Relaxed crystal structures

CaAc2HfS6 (P21/c), relaxed in r2SCAN:
{"group": "P2_1/n", "cell": {"a": 6.828, "b": 7.457, "c": 9.963, "beta": 90.15}, "sites": [["Ac", "4e", 0.9702, 0.0883, 0.2509], ["Hf", "2c", 0, 0.5, 0], ["Ca", "2b", 0.5, 0, 0], ["S", "4e", 0.1161, 0.465, 0.2395], ["S", "4e", 0.6953, 0.3205, 0.0553], ["S", "4e", 0.1714, 0.2036, 0.9394]]}

KCa4Ta3S12 (I-42d), relaxed in r2SCAN:
{"group": "I-42d", "cell": {"a": 9.201, "c": 25.971}, "sites": [["K", "4b", 0, 0, 0.5], ["Ca", "8d", 0.2524, 0.25, 0.125], ["Ca", "8c", 0, 0, 0.2241], ["Ta", "8d", 0.645, 0.25, 0.125], ["Ta", "4a", 0, 0, 0], ["S", "16e", 0.0525, 0.2016, 0.047], ["S", "16e", 0.4914, 0.3044, 0.1907], ["S", "16e", 0.2287, 0.5495, 0.0988]]}

KSr2Ca2Ta3S12 (I-42d), relaxed in r2SCAN:
{"group": "I-42d", "cell": {"a": 9.309, "c": 26.747}, "sites": [["K", "4b", 0, 0, 0.5], ["Ca", "8d", 0.2541, 0.25, 0.125], ["Sr", "8c", 0, 0, 0.2248], ["Ta", "8d", 0.6423, 0.25, 0.125], ["Ta", "4a", 0, 0, 0], ["S", "16e", 0.065, 0.1931, 0.0469], ["S", "16e", 0.4898, 0.2972, 0.1893], ["S", "16e", 0.2315, 0.5508, 0.1019]]}

Ca3Ta2S8 (P21/c), relaxed in r2SCAN:
{"group": "P2_1/a", "cell": {"a": 13.942, "b": 6.512, "c": 8.051, "beta": 88.44}, "sites": [["Ca", "2a", 0, 0, 0], ["Ca", "4e", 0.2688, 0.9925, 0.2566], ["Ta", "4e", 0.092, 0.4077, 0.2503], ["S", "4e", 0.096, 0.7545, 0.2416], ["S", "4e", 0.4409, 0.2206, 0.2514], ["S", "4e", 0.1675, 0.2511, 0.0247], ["S", "4e", 0.1692, 0.2727, 0.4688]]}

NaCa4Ta3S12 (P21/c), relaxed in r2SCAN:
{"group": "P2_1/a", "cell": {"a": 13.934, "b": 19.523, "c": 8.098, "beta": 89.09}, "sites": [["Na", "2a", 0, 0, 0], ["Na", "2b", 0, 0, 0.5], ["Ca", "4e", -0.0006, 0.3329, -0.0011], ["Ca", "4e", 0.2693, 0.33, 0.2564], ["Ca", "4e", 0.2703, 0.6635, 0.2556], ["Ca", "4e", 0.271, 0.9975, 0.2509], ["Ta", "4e", 0.0928, 0.1357, 0.244], ["Ta", "4e", 0.0928, 0.4689, 0.2502], ["Ta", "4e", 0.0931, 0.8019, 0.2556], ["S", "4e", 0.0965, 0.2514, 0.2396], ["S", "4e", 0.0961, 0.5846, 0.242], ["S", "4e", 0.0977, 0.9176, 0.2506], ["S", "4e", 0.4419, 0.0745, 0.2515], ["S", "4e", 0.4409, 0.4056, 0.2471], ["S", "4e", 0.4417, 0.7405, 0.2533], ["S", "4e", 0.1711, 0.0854, 0.0248], ["S", "4e", 0.167, 0.4167, 0.0259], ["S", "4e", 0.1676, 0.7518, 0.0291], ["S", "4e", 0.1679, 0.089, 0.4665], ["S", "4e", 0.1723, 0.4249, 0.4675], ["S", "4e", 0.1708, 0.7546, 0.4715]]}

NaCa4Nb3S12 (P21/c), relaxed in r2SCAN:
{"group": "P2_1/a", "cell": {"a": 13.928, "b": 19.54, "c": 8.089, "beta": 89.08}, "sites": [["Na", "2a", 0, 0, 0], ["Na", "2b", 0, 0, 0.5], ["Ca", "4e", -0.0007, 0.333, -0.0012], ["Ca", "4e", 0.2693, 0.33, 0.2555], ["Ca", "4e", 0.2703, 0.6635, 0.2552], ["Ca", "4e", 0.2713, 0.9976, 0.2504], ["Nb", "4e", 0.0928, 0.1356, 0.2444], ["Nb", "4e", 0.0928, 0.4688, 0.2507], ["Nb", "4e", 0.0932, 0.8019, 0.2558], ["S", "4e", 0.0961, 0.2514, 0.2399], ["S", "4e", 0.0958, 0.5846, 0.2425], ["S", "4e", 0.0977, 0.9177, 0.2508], ["S", "4e", 0.4417, 0.075, 0.2523], ["S", "4e", 0.4406, 0.4059, 0.2474], ["S", "4e", 0.4415, 0.7408, 0.2536], ["S", "4e", 0.1712, 0.0851, 0.0244], ["S", "4e", 0.167, 0.4162, 0.0252], ["S", "4e", 0.1677, 0.7513, 0.0284], ["S", "4e", 0.168, 0.0885, 0.4675], ["S", "4e", 0.1723, 0.4244, 0.4683], ["S", "4e", 0.1708, 0.7544, 0.4722]]}

CaZnTi2O6 (P42mc), relaxed in r2SCAN:
{"group": "P4_2mc", "cell": {"a": 7.453, "c": 7.566}, "sites": [["Ca", "2a", 0, 0, 0.227], ["Ca", "2b", 0.5, 0.5, 0.7805], ["Zn", "2c", 0.5, 0, 0.765], ["Zn", "2c", 0.5, 0, 0.2512], ["Ti", "8f", 0.2479, 0.2531, 0.0092], ["O", "4d", 0, 0.1907, 0.9673], ["O", "4e", 0.5, 0.3095, 0.0359], ["O", "4d", 0, 0.2982, 0.5752], ["O", "4e", 0.5, 0.2026, 0.4254], ["O", "8f", 0.1926, 0.3082, 0.2504]]}

NaCa4Ta3S12 (P21/c), relaxed in r2SCAN:
{"group": "P2_1/a", "cell": {"a": 41.816, "b": 6.507, "c": 8.099, "beta": 89.07}, "sites": [["Na", "2a", 0, 0, 0], ["Na", "2b", 0, 0, 0.5], ["Ca", "4e", 0.3331, -0.0002, 0.004], ["Ca", "4e", 0.0906, 0.9929, 0.2472], ["Ca", "4e", 0.423, 0.9908, 0.2591], ["Ca", "4e", 0.7565, 0.9915, 0.2567], ["Ta", "4e", 0.0313, 0.4075, 0.2468], ["Ta", "4e", 0.364, 0.4074, 0.2549], ["Ta", "4e", 0.6977, 0.4074, 0.2477], ["S", "4e", 0.033, 0.7545, 0.247], ["S", "4e", 0.3651, 0.7546, 0.2464], ["S", "4e", 0.6987, 0.7546, 0.2387], ["S", "4e", 0.1475, 0.2233, 0.2479], ["S", "4e", 0.4806, 0.2148, 0.2499], ["S", "4e", 0.8137, 0.2218, 0.2548], ["S", "4e", 0.0572, 0.2612, 0.025], ["S", "4e", 0.3888, 0.2519, 0.0306], ["S", "4e", 0.7227, 0.2514, 0.0241], ["S", "4e", 0.0564, 0.2619, 0.467], ["S", "4e", 0.3903, 0.2733, 0.4721], ["S", "4e", 0.7237, 0.2738, 0.466]]}

NaCa4Ta3S12 (I-42d), relaxed in r2SCAN:
{"group": "I-42d", "cell": {"a": 9.212, "c": 25.363}, "sites": [["Na", "4b", 0, 0, 0.5], ["Ca", "8d", 0.2548, 0.25, 0.125], ["Ca", "8c", 0, 0, 0.2238], ["Ta", "8d", 0.6443, 0.25, 0.125], ["Ta", "4a", 0, 0, 0], ["S", "16e", 0.0501, 0.2033, 0.0474], ["S", "16e", 0.4916, 0.2876, 0.1948], ["S", "16e", 0.2262, 0.5492, 0.1031]]}
